Relaxed structures: amorphous As30Ge11Te59

A learned potential made each cell by melting and quenching, and DFT then relaxed it at 0 K.

A cell of the glass, with its volume free (As30Ge11Te59), relaxed in r2SCAN+rVV10:
100
Lattice="14.9376 0 0 0 14.9376 0 0 0 14.9376" pbc="T T T"
Te 4.274 11.318 0.021
Te 13.783 10.497 0.486
As 7.262 8.712 0.566
As 9.921 11.189 0.62
As 9.528 6.004 0.729
As 9.454 1.041 0.766
As 7.438 11.156 0.774
Ge 6.072 5.418 0.915
Te 6.215 0.137 0.961
Ge 12.301 8.458 1.078
As 1.075 9.383 1.289
As 0.403 3.052 1.543
Ge 0.325 5.572 1.585
As 2.297 11.495 1.728
Te 5.175 7.703 1.934
Te 11.901 3.034 2.141
Ge 2.802 3.539 2.064
As 8.748 7.823 2.285
As 10.515 9.515 2.366
Te 13.802 14.267 2.388
Te 7.659 3.979 2.465
Te 9.746 14.124 2.664
Te 13.175 6.708 2.801
Te 2.448 5.929 3.094
As 7.197 14.135 3.249
Te 6.99 11.465 3.314
As 3.403 10.154 3.515
Te 3.93 1.815 3.73
Ge 12.918 1.317 3.816
As 0.852 13.442 3.869
Te 0.962 9.198 3.952
Ge 1.802 0.666 4.805
Te 14.88 2.496 5.081
As 7.306 4.422 5.055
Te 3.941 12.224 5.109
Te 8.938 2.302 5.286
Te 6.889 8.458 5.633
Te 11.479 0.385 5.867
Te 11.227 4.192 5.898
Te 9.067 6.18 5.872
Te 9.97 11.407 5.924
Te 14.545 12.715 6.035
Te 12.17 8.316 6.405
As 3.845 5.002 6.498
Te 4.263 8.752 6.527
Te 7.781 12.921 6.582
Te 1.122 5.393 6.697
Ge 2.071 12.552 6.885
As 13.096 5.986 7.146
Te 2.779 0.103 7.201
As 6.169 2.074 7.42
Te 1.031 9.322 7.417
As 12.16 2.217 7.598
As 8.125 9.191 7.85
As 3.918 3.052 8.032
As 4.336 6.732 8.203
As 11.138 11.474 8.35
Ge 1.908 7.113 8.491
As 6.988 11.279 8.488
Te 7.244 4.104 8.702
As 11.076 8.984 8.717
Te 10.024 1.518 8.916
As 2.405 11.122 8.852
Te 1.017 3.226 9.047
Te 6.243 0.389 9.426
Ge 12.847 6.069 9.614
Te 14.418 14.573 9.786
As 4.955 4.183 9.989
Te 0.111 11.845 10
Te 9.075 11.87 9.989
Te 10.345 5.488 10.124
Te 7.434 7.962 10.161
Te 13.139 8.591 10.372
As 14.635 4.744 10.804
As 0.986 6.861 10.762
Te 1.709 1.074 10.898
Te 12.122 13.148 11.048
Te 4.031 13.11 11.232
Te 4.852 1.893 11.338
Te 11.129 1.481 11.444
Te 5.243 9.09 11.379
Te 3.283 6.335 11.892
Te 6.238 11.675 12.141
Ge 10.528 3.909 12.207
Te 1.374 9.747 12.374
Ge 2.58 11.942 13.099
Te 8.143 3.571 13.257
Te 9.673 9.875 13.277
Te 11.815 13.126 13.738
Te 11.075 7.333 13.839
Te 0.767 2.615 13.882
Te 12.362 4.548 13.935
As 7.653 6.07 13.997
As 2.553 7.958 13.982
Te 0.642 13.413 14.021
Te 8.149 14.416 14.027
Te 0.283 6.594 14.111
Te 2.394 0.524 14.7
Te 4.208 3.898 14.801
Te 11.967 0.926 14.924

A cell of the glass, with its volume free (As30Ge11Te59), relaxed in r2SCAN+rVV10:
100
Lattice="14.7922 0 0 0 14.7922 0 0 0 14.7922" pbc="T T T"
Ge 7.707 4.041 0.29
Te 8.823 9.548 0.291
Te 9.881 2.553 0.439
Te 3.052 0.787 0.75
Te 3.23 5.291 0.707
Te 8.401 13.801 0.757
As 5.89 2.645 1.226
Ge 10.66 5.906 1.441
Te 12.003 8.152 1.524
Te 8.058 6.297 1.577
Te 0.125 11.273 1.564
Ge 14.395 7.032 1.7
Te 3.25 7.815 1.802
Te 14.409 4.447 2.147
Te 2.534 12.194 2.601
As 4.747 4.338 2.654
Ge 8.53 10.285 2.848
As 7.339 1.701 3.038
Te 10.329 12.197 2.98
Te 11.726 0.518 3.063
Te 5.939 10.529 3.178
As 1.082 8.24 3.312
Te 14.399 1.029 3.396
Te 5.836 14.371 3.387
As 2.91 2.877 3.489
Te 10.85 4.183 3.455
Ge 4.005 0.97 4.639
Ge 13.99 4.994 4.66
Te 12.885 9.851 4.721
As 6.502 3.316 4.756
As 11.825 6.166 4.944
Te 8.981 8.697 4.934
Te 2.778 10.531 5.006
Te 13.769 12.506 5.089
Ge 6.431 9.087 5.303
Te 1.091 6.649 5.419
As 2.162 14.307 5.43
Te 10.263 0.516 5.474
As 10.33 12.661 5.601
Te 5.043 6.894 5.678
Te 13.94 2.768 6.017
Te 3.039 3.773 6.002
Te 8.716 3.892 6.057
As 7.905 12.337 6.181
As 3.896 12.646 6.184
As 5.158 2.167 6.461
Te 7.434 0.034 6.968
As 11.308 5.047 7.101
Te 13.392 8.765 7.174
As 5.644 10.377 7.298
Te 3.665 8.62 7.449
Ge 13.65 12.302 7.695
Te 2.197 0.338 7.964
Te 13.635 4.631 8.215
As 11.85 10.673 8.248
Te 10.134 7.023 8.368
As 8.49 11.907 8.583
As 3.083 12.726 8.573
Te 13.244 14.723 8.6
Te 8.007 3.001 8.701
Te 0.966 11.135 8.694
Te 3.007 5.449 9.017
As 10.645 14.335 9.005
Te 7.379 9.55 9.063
Te 6.64 13.66 9.41
Te 10.422 2.153 9.625
Te 5.608 6.373 9.902
Te 0.989 2.893 10.404
Te 4.826 1.959 10.636
As 12.576 10.144 10.579
Te 0.139 7.193 10.673
Te 10.542 5.766 10.783
Te 3.488 9.859 10.886
As 1.84 5.288 11.354
Te 10.179 9.633 11.464
As 10.709 13.834 11.451
As 9.026 12.05 11.742
As 3.234 0.253 11.825
As 4.076 7.394 11.8
Te 13.511 2.382 11.873
Te 5.673 11.214 11.861
Ge 12.562 12.266 11.873
Te 0.213 13.216 11.95
Te 8.011 6.717 12.175
As 7.618 4.132 12.595
Te 5.006 3.89 12.686
Te 13.279 7.213 12.903
As 2.331 2.099 13.295
Te 7.112 0.355 13.453
Te 5.754 7.835 13.68
Ge 4.625 14.369 13.781
Te 0.76 10.089 13.979
As 0.012 1.901 14.099
Te 11.412 4.576 14.095
Ge 9.582 11.89 14.152
As 0.733 7.439 14.314
As 12.066 11.796 14.286
Te 4.492 11.851 14.335
As 0.062 14.236 14.416
Te 12.265 14.372 14.687

A cell of the glass, with its volume free (As30Ge11Te59), relaxed in r2SCAN+rVV10:
100
Lattice="14.9572 0 0 0 14.9572 0 0 0 14.9572" pbc="T T T"
As 8.844 11.463 0.187
Te 10.656 14.782 0.395
Ge 13.693 4.883 0.638
Te 0.866 3.367 0.722
Te 5.261 11.546 0.767
Ge 6.315 14.086 0.965
Te 4.492 5.488 1.098
Te 5.386 8.131 1.086
Te 9.46 8.48 1.242
As 11.634 3.625 1.296
As 0.797 11.316 1.311
Te 13.42 14.848 1.442
Te 13.8 7.312 1.634
As 2.107 13.289 2.197
Te 7.671 2.354 2.471
Te 2.354 9.574 2.488
As 11.539 11.435 2.503
Ge 9.314 0.297 2.622
Ge 12.869 2.017 2.75
As 7.395 7.631 2.668
As 3.854 11.683 3.043
Te 10.83 5.27 3.147
Ge 1.42 3.611 3.225
Te 14.004 10.705 3.161
Te 3.493 2.04 3.376
As 10.96 9.143 3.358
As 7.139 9.951 3.478
As 1.781 6.02 3.681
Te 8.175 13.221 3.816
As 14.291 6.285 4.07
Ge 9.356 3.398 4.193
As 0.815 13.649 4.308
Te 10.971 1.244 4.518
Te 14.473 2.639 4.73
Te 5.032 5.03 4.678
Ge 2.499 0.34 5.157
Te 5.223 9.467 5.195
Te 9.146 9.827 5.199
Te 14.494 8.437 5.582
Te 4.457 13.599 5.62
As 2.612 5.315 5.894
Te 8.708 6.842 5.939
Ge 6.085 7.076 5.923
Te 1.952 11.967 5.93
Te 6.225 1.081 6.07
As 8.456 14.475 6.132
Te 11.929 12.341 6.46
Te 8.619 4.019 6.609
Te 2.735 7.707 7.054
Te 11.865 5.129 7.208
Te 14.492 6.188 7.292
Te 2.111 1.499 7.514
Te 7.625 12.539 7.67
Te 13.248 14.352 7.796
Te 11.324 8.774 7.888
Te 5.05 6.768 8.358
Ge 5.648 0.672 8.645
As 3.434 14.447 8.582
As 11.048 11.23 8.711
Te 9.229 1.132 8.993
As 14.736 9.665 9.072
As 8.44 6.866 9.455
Te 3.797 10.874 9.506
Ge 11.611 0.247 9.638
Te 0.822 4.603 9.653
Te 6.904 9.072 9.661
As 1.26 11.565 9.724
As 7.474 14.243 9.713
Te 13.061 2.392 9.846
Te 5.656 3.048 9.774
Te 11.357 5.36 9.986
As 10.54 7.876 10.251
Te 13.084 11.207 10.419
As 1.912 6.869 10.704
As 14.583 7.861 10.798
As 3.125 0.085 10.977
Te 8.677 10.853 10.981
As 0.673 14.458 11.254
Te 2.083 2.914 11.479
Te 4.451 12.87 11.719
Te 7.434 6.091 11.79
As 6.679 1.907 11.896
Te 11.987 14.277 12.034
Ge 1.246 10.828 12.075
Te 3.412 9.325 12.163
As 12.965 1.93 12.449
Te 8.529 3.706 12.614
As 0.416 1.382 12.88
As 1.725 5.709 12.912
As 14.531 9.2 12.88
Te 13.435 5.081 12.992
Te 4.334 5.645 13.286
Te 10.907 6.085 13.25
Te 7.882 9.749 13.419
Te 0.776 12.995 13.423
Te 4.801 2.288 13.712
Te 8.127 13.76 13.887
Te 1.601 8.128 14.187
Te 4.26 14.573 14.26
Te 11.464 10.958 14.865

A cell of the glass, with its volume free (As30Ge11Te59), relaxed in r2SCAN+rVV10:
100
Lattice="14.8246 0 0 0 14.8246 0 0 0 14.8246" pbc="T T T"
Te 14.071 7.714 0.087
Ge 12.898 10.123 0.429
Te 9.621 1.596 0.779
Te 4.537 2.349 0.802
As 10.508 10.027 1.294
Te 0.166 11.528 1.252
Te 13.43 3.384 1.44
Ge 12.152 1.092 1.473
As 10.41 12.517 1.478
As 6.629 3.825 1.551
Te 3.434 12.833 1.575
Te 7.227 8.67 1.89
As 3.833 10.316 2.144
As 4.104 7.033 2.334
Te 7.396 0.069 2.616
Te 2.398 3.419 2.594
Te 11.156 6.678 2.595
As 8.284 12.417 2.714
Te 1.689 6.144 2.868
As 9.143 5.067 3.164
Ge 5.41 5.146 3.311
As 5.901 10.339 3.558
Te 10.757 9.234 3.791
Te 12.949 12.644 3.85
Te 12.169 0.486 4.044
Te 5.199 14.204 4.22
Ge 2.612 10.178 4.287
Te 0.412 8.876 4.408
As 4.177 3.345 4.518
Te 7.379 6.407 4.616
Te 10.116 3.34 4.911
Te 9.616 12.224 4.986
Te 13.418 6.144 5.201
Te 0.196 2.736 5.314
Te 4.629 8.872 5.411
Te 2.33 12.53 5.368
Ge 14.581 12.317 5.923
Te 2.526 4.396 6.334
Te 5.922 0.893 6.409
Ge 11.715 4.654 6.512
Te 7.388 11.758 6.594
As 13.548 10.209 6.754
Te 1.564 0.869 6.891
As 1.548 7.897 7.186
Te 10.12 7.997 7.168
Te 9.684 0.164 7.442
As 14.793 5.973 7.438
Te 13.056 2.743 7.681
Te 14.354 14.078 7.826
As 4.541 5.798 7.895
Te 11.699 11.731 8
As 7.312 13.991 7.983
Te 4.368 11.238 8.072
Te 6.733 7.637 8.257
As 10.943 5.881 8.527
Te 7.488 3.422 8.592
Te 0.464 9.78 8.684
As 13.117 7.034 8.964
Te 10.226 9.734 9.324
Te 2.746 6.842 9.431
As 5.168 4.026 9.509
Te 4.103 0.498 9.759
Ge 10.129 0.696 9.942
Te 2.985 12.757 9.939
Te 1.32 3.444 9.978
Te 5.577 9.455 9.957
Te 11.437 2.977 10.118
As 8.017 6.058 10.219
Te 14.617 1.286 10.843
Te 11.875 13.738 10.834
Te 14.115 5.825 11.08
Te 7.735 12.816 11.096
As 5.752 5.817 11.158
As 8.134 0.528 11.471
As 2.996 3.722 11.999
Te 8.273 8.134 12.016
Te 14.557 12.104 12.002
Te 8.839 3.81 12.087
Ge 3.456 1.237 12.196
Ge 13.964 8.255 12.157
As 1.342 14.726 12.499
Te 12.31 10.524 12.625
As 11.933 0.651 12.835
Te 10.722 7.237 12.841
As 6.294 4.133 12.888
As 1.298 8.484 13.393
Ge 9.636 0.049 13.45
Te 5.446 0.394 13.65
Te 4.336 8.568 13.646
Te 3.477 12.357 13.624
As 14.1 2.789 13.724
Ge 1.253 10.937 13.805
Te 9.143 12.29 13.834
Te 1.399 4.364 13.982
Te 10.227 4.86 14.272
Te 6.49 10.285 14.61
As 0.401 0.781 14.655
As 6.714 5.73 14.736
As 13.097 14.25 14.66
As 4.285 6.23 14.804

A cell of the glass, with its volume free (As30Ge11Te59), relaxed in r2SCAN+rVV10:
100
Lattice="14.9069 0 0 0 14.9069 0 0 0 14.9069" pbc="T T T"
Ge 2.937 8.587 0.066
Te 10.458 0.838 0.407
As 13.318 2.686 0.454
Ge 6.579 8.923 0.615
As 4.839 7.179 0.756
Te 8.681 7.417 1.197
Te 9.93 11.462 1.252
Te 0.339 14.007 1.393
As 1.05 8.723 1.625
Te 6.274 13.153 1.61
Te 4.068 3.56 1.742
Ge 7.716 5.02 1.747
Te 3.126 14.045 1.727
Te 13.622 5.97 1.887
Te 12.196 12.779 2.194
Te 6.533 10.595 2.665
Te 13.752 1.585 2.819
Te 1.375 6.345 2.761
Te 9.568 3.622 2.933
Ge 11.265 0.399 2.972
Ge 5.691 5.001 3.203
As 13.031 8.258 3.151
Te 8.134 14.492 3.189
Te 2.16 10.38 3.287
Te 4.529 7.355 3.451
As 10.939 7.1 3.804
Te 2.503 2.848 3.876
Te 3.527 0.288 4.215
Te 12.294 11.177 4.611
Te 9.586 9.091 4.841
As 14.724 12.2 4.861
As 14.391 7.605 5.171
Ge 8.668 3.688 5.374
Te 7.693 7.132 5.398
Te 6.046 3.85 5.495
As 1.554 8.993 5.474
Te 4.062 12.091 5.591
Te 12.435 3.824 5.651
Ge 7.659 14.642 5.807
Te 13.642 14.32 6
As 11.519 6.239 6.098
Te 9.536 1.462 6.442
As 5.701 10.318 6.76
As 0.447 10.781 6.843
Te 8.698 12.456 6.818
Te 14.88 4.113 6.899
As 9.249 5.568 6.881
Te 13.134 9.282 6.893
Te 1.153 0.123 7.145
Te 5.619 0.648 7.21
As 4.122 13.473 7.82
As 3.749 9.202 7.888
Te 4.678 6.782 8.203
As 5.838 11.865 8.697
Te 0.739 7.505 8.81
Te 10.076 8.18 8.822
Te 12.196 12.228 8.794
As 13.961 5.452 8.943
Te 3.233 2.401 9.022
As 8.454 13.386 9.264
As 10.732 14.316 9.356
Te 14.502 0.372 9.518
Te 10.973 4.068 9.488
Te 6.946 4.062 9.605
As 2.324 11.833 9.569
As 2.697 6.053 9.829
Te 7.689 9.132 9.816
As 4.279 10.393 10.014
Ge 1.116 2.197 10.602
Ge 10.754 6.423 10.68
Ge 8.874 11.341 10.677
As 11.326 10.744 10.765
Te 9.032 2.668 10.895
Ge 5.054 2.819 10.901
Te 0.429 10.648 10.998
Te 14.788 4.436 11.267
As 3.2 7.863 11.446
Te 2.967 13.514 11.54
Te 12.943 7.359 11.768
As 10.575 14.296 11.831
Te 12.345 1.355 11.944
Te 6.282 0.718 11.98
As 0.449 12.938 12.317
Te 5.326 6.618 12.433
As 12.134 12.399 12.37
Te 3.812 4.296 12.677
As 9.337 6.507 12.719
Te 7.67 11.998 12.943
Te 1.867 1.275 12.977
As 6.239 9.8 13.224
Te 1.461 7.239 13.305
Te 10.718 4.614 13.892
As 11.421 7.118 13.974
Te 3.867 10.85 13.988
Te 11.346 10.473 14.055
As 12.888 0.476 14.365
Te 7.397 3.733 14.369
Te 5.668 1.469 14.589
Te 0.875 3.32 14.617
Te 0.644 11.689 14.636

A cell of the glass, with its volume free (As30Ge11Te59), relaxed in r2SCAN+rVV10:
100
Lattice="14.8699 0 0 0 14.8699 0 0 0 14.8699" pbc="T T T"
As 9.555 9.334 0.366
As 7.195 3.74 0.539
Te 1.39 12.427 0.561
As 8.327 11.461 0.713
Te 4.652 1.391 0.77
As 0.91 9.918 1.095
Te 8.749 0.331 1.45
Te 12.845 14.381 1.62
As 3.193 9.228 1.692
Te 7.685 8.071 1.85
Te 11.581 10.078 1.832
As 10.25 12.63 1.783
As 11.061 1.706 1.956
As 3.578 3.519 1.961
Te 14.011 4.038 2.098
Te 13.17 6.728 2.09
As 6.503 10.425 2.189
Te 3.637 12.931 2.412
Te 5.879 4.696 2.622
Te 0.309 0.603 2.715
Te 9.733 4.398 2.729
Te 2.608 6.998 2.932
As 14.674 10.127 3.265
Ge 0.197 7.717 3.599
As 3.657 10.665 3.65
Te 7.238 0.78 3.839
As 9.401 12.365 4.069
Te 3.115 2.164 4.175
As 11.096 1.376 4.41
As 7.549 10.243 4.441
As 1.481 11.425 4.549
Te 10.776 7.272 4.91
Te 11.667 11.447 4.934
Ge 9.302 14.63 5.042
As 9.717 3.346 5.099
Te 1.268 4.035 5.189
As 7.498 6.576 5.221
Te 14.581 14.373 5.268
As 13.45 1.839 5.358
Te 5.683 8.456 5.384
Te 6.294 11.974 5.984
Te 14.77 6.94 6.093
Te 11.749 4.607 6.305
As 12.641 8.531 6.324
Te 6.476 4.514 6.43
Te 1.212 10.193 6.867
As 9.092 7.19 7.059
Te 11.949 13.106 7.148
Te 6.473 1.159 7.22
As 8.901 9.676 7.21
As 2.766 4.285 7.39
Te 3.3 6.902 7.587
As 4.611 14.185 7.648
Te 8.86 14.701 7.609
Te 12.494 2.259 7.73
As 6.461 9.914 7.834
Te 2.66 0.927 8.247
As 2.061 12.311 8.18
Ge 5.438 5.754 8.48
Ge 13.421 11.116 8.647
Te 12.199 7.729 8.796
Te 0.8 4.195 9.127
Ge 10.228 9.424 9.309
Te 14.789 13.412 9.334
Te 6.996 7.369 9.657
Te 4.948 3.59 9.889
Te 9.867 4.303 10.009
Te 7.082 11.719 10.108
Te 0.425 9.113 10.248
Te 5.148 13.736 10.231
Te 2.678 10.82 10.332
Te 11.247 11.686 10.287
Ge 2.571 3.69 11.002
Te 9.846 0.466 11.145
Te 13.627 2.016 11.118
Te 2.439 1.051 11.348
Ge 7.503 4.502 11.352
Ge 11.127 2.715 11.593
Te 9.298 8.577 11.6
Ge 1.409 12.975 11.667
Te 3.577 6.973 12.286
Te 6.109 9.889 12.286
Te 7.334 1.975 12.573
As 10.996 10.351 12.669
Te 12.579 8.256 12.799
Te 14.752 5.521 12.893
As 0.115 9.352 12.88
Te 14.176 11.859 13.053
Ge 8.306 12.243 13.09
As 2.396 4.806 13.242
Te 10.466 14.017 13.496
Te 4.379 11.619 13.592
Te 6.15 13.859 13.553
As 13.746 1.308 13.673
As 5.336 3.195 13.86
Te 7.975 5.864 13.936
Te 10.929 3.773 14.018
Te 1.458 1.187 14.185
Te 5.493 7.306 14.31
Ge 13.551 3.675 14.401
